Relaxed structures: P63/mmc MnSb(10-10) on Pm-3m BaZrO3(100)

3 cells of MnSb(10-10) on 4 of BaZrO3(100), with [1-210] along [010]; the film is strained by +1.7% and −2.9% in the plane and +0.7% along its normal. The learned potential PET-MAD placed the film on the substrate, for up to three pairs of terminations. DFT then relaxed up to 6 Å on each side of the interface, with the rest of the substrate held and the rest of the film rigid, and the same atoms of each slab alone.

The interface (20 Ba, 24 Mn, 60 O, 24 Sb and 20 Zr atoms), relaxed in r2SCAN+rVV10:
148
Lattice="4.1947 0 0 0 16.7788 0 0 0 48" pbc="T T F"
O 0.002 2.095 6.823
O 2.101 4.192 6.825
O 0.002 6.289 6.823
O 2.101 8.387 6.825
O 0.002 10.484 6.823
O 2.101 12.582 6.825
O 0.002 14.679 6.823
O 2.101 16.776 6.825
Zr 2.095 2.093 6.851
Zr 2.095 6.288 6.851
Zr 2.095 10.483 6.851
Zr 2.095 14.677 6.851
O 2.1 2.096 8.834
Ba 4.193 4.192 8.758
O 2.1 6.29 8.834
Ba 4.193 8.387 8.758
O 2.1 10.485 8.834
Ba 4.193 12.581 8.758
O 2.1 14.68 8.834
Ba 4.193 16.776 8.758
O 2.1 -0.001 10.946
O 0.001 2.095 10.945
O 2.1 4.194 10.946
O 0.001 6.289 10.945
O 2.1 8.388 10.946
O 0.001 10.484 10.945
O 2.1 12.583 10.946
O 0.001 14.679 10.945
Zr 2.095 2.096 10.954
Zr 2.095 6.291 10.954
Zr 2.095 10.486 10.954
Zr 2.095 14.68 10.954
Ba 0 0 13.029
O 2.097 2.097 13.029
Ba 0 4.195 13.029
O 2.097 6.292 13.029
Ba 0 8.389 13.029
O 2.097 10.487 13.029
Ba 0 12.584 13.029
O 2.097 14.681 13.029
O 2.097 0 15.126
O 0 2.097 15.126
Zr 2.097 2.097 15.126
O 2.097 4.195 15.126
O 0 6.292 15.126
Zr 2.097 6.292 15.126
O 2.097 8.389 15.126
O 0 10.487 15.126
Zr 2.097 10.487 15.126
O 2.097 12.584 15.126
O 0 14.681 15.126
Zr 2.097 14.681 15.126
Ba 0 0 17.224
O 2.097 2.097 17.224
Ba 0 4.195 17.224
O 2.097 6.292 17.224
Ba 0 8.389 17.224
O 2.097 10.487 17.224
Ba 0 12.584 17.224
O 2.097 14.681 17.224
O 2.097 0 19.321
O 0 2.097 19.321
Zr 2.097 2.097 19.321
O 2.097 4.195 19.321
O 0 6.292 19.321
Zr 2.097 6.292 19.321
O 2.097 8.389 19.321
O 0 10.487 19.321
Zr 2.097 10.487 19.321
O 2.097 12.584 19.321
O 0 14.681 19.321
Zr 2.097 14.681 19.321
Ba 4.194 0 21.377
O 2.098 2.116 21.379
Ba 0 4.17 21.401
Ba 0 8.39 21.416
Ba 4.194 12.61 21.401
O 2.098 14.662 21.379
O 2.098 6.372 21.456
O 2.098 10.406 21.456
O 2.098 4.214 23.438
O 2.098 12.564 23.438
O 2.098 0 23.472
O 0 2.09 23.456
Zr 2.097 2.087 23.509
O 0 14.688 23.456
Zr 2.096 14.691 23.509
O 0 6.323 23.593
Zr 2.097 6.273 23.564
O 0 10.455 23.593
Zr 2.097 10.505 23.564
O 2.098 8.389 23.727
Ba 4.192 -0.001 25.469
O 2.099 2.181 25.508
Ba 4.194 4.018 25.517
Ba 4.193 12.76 25.517
O 2.099 14.597 25.508
Ba 4.193 8.388 25.564
O 2.098 6.174 25.704
O 2.099 10.605 25.705
Sb 2.096 5.823 27.939
Sb 2.096 10.956 27.938
Sb 2.096 0 28.378
Mn 4.194 4.332 29.248
Mn 4.194 12.447 29.248
Mn 4.194 6.992 29.297
Mn 4.194 9.787 29.297
Mn 4.193 1.401 29.455
Mn 4.193 15.378 29.455
Sb 2.096 2.878 30.402
Sb 2.096 8.39 30.447
Sb 2.096 13.9 30.402
Sb 4.194 5.624 31.704
Sb 4.194 11.155 31.703
Sb 4.194 0 31.812
Mn 2.096 1.425 32.853
Mn 2.096 4.212 32.856
Mn 2.096 6.999 32.862
Mn 2.096 9.78 32.862
Mn 2.096 12.567 32.855
Mn 2.096 15.354 32.853
Sb 4.194 2.797 34.056
Sb 4.194 8.389 34.056
Sb 4.194 13.982 34.056
Sb 2.096 0 35.255
Sb 2.096 5.593 35.255
Sb 2.096 11.186 35.255
Mn 4.194 1.398 36.453
Mn 4.194 4.195 36.453
Mn 4.194 6.991 36.453
Mn 4.194 9.788 36.453
Mn 4.194 12.584 36.453
Mn 4.194 15.381 36.453
Sb 2.096 2.797 37.652
Sb 2.096 8.389 37.652
Sb 2.096 13.982 37.652
Sb 4.194 0 38.851
Sb 4.194 5.593 38.851
Sb 4.194 11.186 38.851
Mn 2.096 1.398 40.05
Mn 2.096 4.195 40.05
Mn 2.096 6.991 40.05
Mn 2.096 9.788 40.05
Mn 2.096 12.584 40.05
Mn 2.096 15.381 40.05
Sb 4.194 2.797 41.249
Sb 4.194 8.389 41.249
Sb 4.194 13.982 41.249

The strained slab of P63/mmc MnSb(10-10) alone (24 Mn and 24 Sb atoms), relaxed in r2SCAN+rVV10:
48
Lattice="4.1947 0 0 0 16.7788 0 0 0 26.88" pbc="T T F"
Sb 2.099 0.001 6.944
Sb 2.099 5.594 6.944
Sb 2.099 11.187 6.944
Mn 0.001 1.353 8.126
Mn 0.001 4.243 8.126
Mn 0.001 6.946 8.126
Mn 0.001 9.836 8.126
Mn 0.001 12.539 8.126
Mn 0.001 15.429 8.126
Sb 2.099 2.798 9.192
Sb 2.099 8.391 9.192
Sb 2.099 13.984 9.192
Sb 0.001 0.001 10.55
Sb 0.001 5.594 10.55
Sb 0.001 11.187 10.55
Mn 2.099 1.411 11.647
Mn 2.099 4.185 11.647
Mn 2.099 7.004 11.647
Mn 2.099 9.778 11.647
Mn 2.099 12.597 11.647
Mn 2.099 15.371 11.647
Sb 0.001 2.798 12.841
Sb 0.001 8.391 12.841
Sb 0.001 13.984 12.841
Sb 2.099 0.001 14.039
Sb 2.099 5.594 14.039
Sb 2.099 11.187 14.039
Mn 0.001 1.4 15.238
Mn 0.001 4.196 15.238
Mn 0.001 6.993 15.238
Mn 0.001 9.789 15.238
Mn 0.001 12.585 15.238
Mn 0.001 15.382 15.238
Sb 2.099 2.798 16.437
Sb 2.099 8.391 16.437
Sb 2.099 13.984 16.437
Sb 0.001 0.001 17.636
Sb 0.001 5.594 17.636
Sb 0.001 11.187 17.636
Mn 2.099 1.4 18.835
Mn 2.099 4.196 18.835
Mn 2.099 6.993 18.835
Mn 2.099 9.789 18.835
Mn 2.099 12.585 18.835
Mn 2.099 15.382 18.835
Sb 0.001 2.798 20.034
Sb 0.001 8.391 20.034
Sb 0.001 13.984 20.034

The interface (20 Ba, 24 Mn, 60 O, 24 Sb and 20 Zr atoms), relaxed in r2SCAN+rVV10:
148
Lattice="4.1947 0 0 0 16.7788 0 0 0 48" pbc="T T F"
O 2.089 2.092 6.817
O 2.089 6.287 6.817
O 2.089 10.481 6.817
O 2.089 14.676 6.817
Ba 0.007 0.002 6.967
Ba 0.007 4.197 6.967
Ba 0.007 8.392 6.967
Ba 0.007 12.586 6.967
Zr 2.098 2.097 8.859
O 4.193 2.091 8.884
O 2.095 4.192 8.884
Zr 2.098 6.291 8.859
O 4.193 6.285 8.884
O 2.095 8.387 8.884
Zr 2.098 10.486 8.859
O 4.193 10.48 8.884
O 2.095 12.582 8.884
Zr 2.098 14.681 8.859
O 4.193 14.675 8.884
O 2.095 16.776 8.884
Ba 0 -0.001 11.032
O 2.097 2.096 11.009
Ba 0 4.194 11.032
O 2.097 6.29 11.009
Ba 0 8.389 11.032
O 2.097 10.485 11.009
Ba 0 12.583 11.032
O 2.097 14.68 11.009
O 2.097 0 13.099
O 0 2.097 13.099
Zr 2.097 2.097 13.099
O 2.097 4.195 13.099
O 0 6.292 13.099
Zr 2.097 6.292 13.099
O 2.097 8.389 13.099
O 0 10.487 13.099
Zr 2.097 10.487 13.099
O 2.097 12.584 13.099
O 0 14.681 13.099
Zr 2.097 14.681 13.099
Ba 0 0 15.196
O 2.097 2.097 15.196
Ba 0 4.195 15.196
O 2.097 6.292 15.196
Ba 0 8.389 15.196
O 2.097 10.487 15.196
Ba 0 12.584 15.196
O 2.097 14.681 15.196
O 2.097 0 17.294
O 0 2.097 17.294
Zr 2.097 2.097 17.294
O 2.097 4.195 17.294
O 0 6.292 17.294
Zr 2.097 6.292 17.294
O 2.097 8.389 17.294
O 0 10.487 17.294
Zr 2.097 10.487 17.294
O 2.097 12.584 17.294
O 0 14.681 17.294
Zr 2.097 14.681 17.294
Ba 0 0 19.391
O 2.097 2.097 19.391
Ba 0 4.195 19.391
O 2.097 6.292 19.391
Ba 0 8.389 19.391
O 2.097 10.487 19.391
Ba 0 12.584 19.391
O 2.097 14.681 19.391
O 2.098 0 21.465
O 0 2.099 21.467
Zr 2.097 2.098 21.468
O 2.097 4.195 21.476
O 0 6.295 21.472
Zr 2.097 6.291 21.469
O 2.097 8.389 21.487
O 0 10.484 21.472
Zr 2.097 10.488 21.469
O 2.098 12.584 21.476
O 0 14.68 21.467
Zr 2.097 14.681 21.468
Ba 0 0.001 23.619
O 2.098 2.069 23.583
Ba 0 4.197 23.648
O 2.097 6.265 23.591
O 2.098 10.513 23.591
Ba 0 12.583 23.648
O 2.097 14.71 23.583
Ba 0 8.39 23.655
O 0 2.089 25.452
O 2.097 8.389 25.544
O 0 14.69 25.453
Zr 2.097 2.083 25.578
O 2.097 4.188 25.617
O 0 6.286 25.565
Zr 2.098 6.283 25.575
O 0 10.492 25.567
Zr 2.097 10.496 25.575
O 2.098 12.59 25.615
Zr 2.097 14.696 25.578
O 2.098 0 25.683
Sb 4.192 8.381 28.326
Sb 4.192 2.77 28.373
Sb 4.192 13.99 28.372
Mn 2.095 1.435 29.512
Mn 2.095 4.162 29.484
Mn 2.094 7.039 29.536
Mn 2.095 9.723 29.536
Mn 2.095 12.599 29.487
Mn 2.095 15.326 29.512
Sb 4.192 5.595 30.572
Sb 4.192 11.166 30.573
Sb 4.192 16.77 30.562
Sb 2.095 2.792 31.917
Sb 2.095 8.381 31.937
Sb 2.095 13.97 31.918
Mn 4.192 1.384 33.031
Mn 4.192 4.196 33.029
Mn 4.192 6.975 33.034
Mn 4.192 9.787 33.034
Mn 4.192 12.566 33.03
Mn 4.192 15.378 33.031
Sb 2.095 5.585 34.225
Sb 2.095 11.177 34.225
Sb 2.095 16.77 34.225
Sb 4.192 2.788 35.424
Sb 4.192 8.381 35.424
Sb 4.192 13.974 35.424
Mn 2.095 1.39 36.623
Mn 2.095 4.186 36.623
Mn 2.095 6.983 36.623
Mn 2.095 9.779 36.623
Mn 2.095 12.576 36.623
Mn 2.095 15.372 36.623
Sb 4.192 5.585 37.821
Sb 4.192 11.177 37.821
Sb 4.192 16.77 37.821
Sb 2.095 2.788 39.02
Sb 2.095 8.381 39.02
Sb 2.095 13.974 39.02
Mn 4.192 1.39 40.219
Mn 4.192 4.186 40.219
Mn 4.192 6.983 40.219
Mn 4.192 9.779 40.219
Mn 4.192 12.576 40.219
Mn 4.192 15.372 40.219
Sb 2.095 5.585 41.418
Sb 2.095 11.177 41.418
Sb 2.095 16.77 41.418
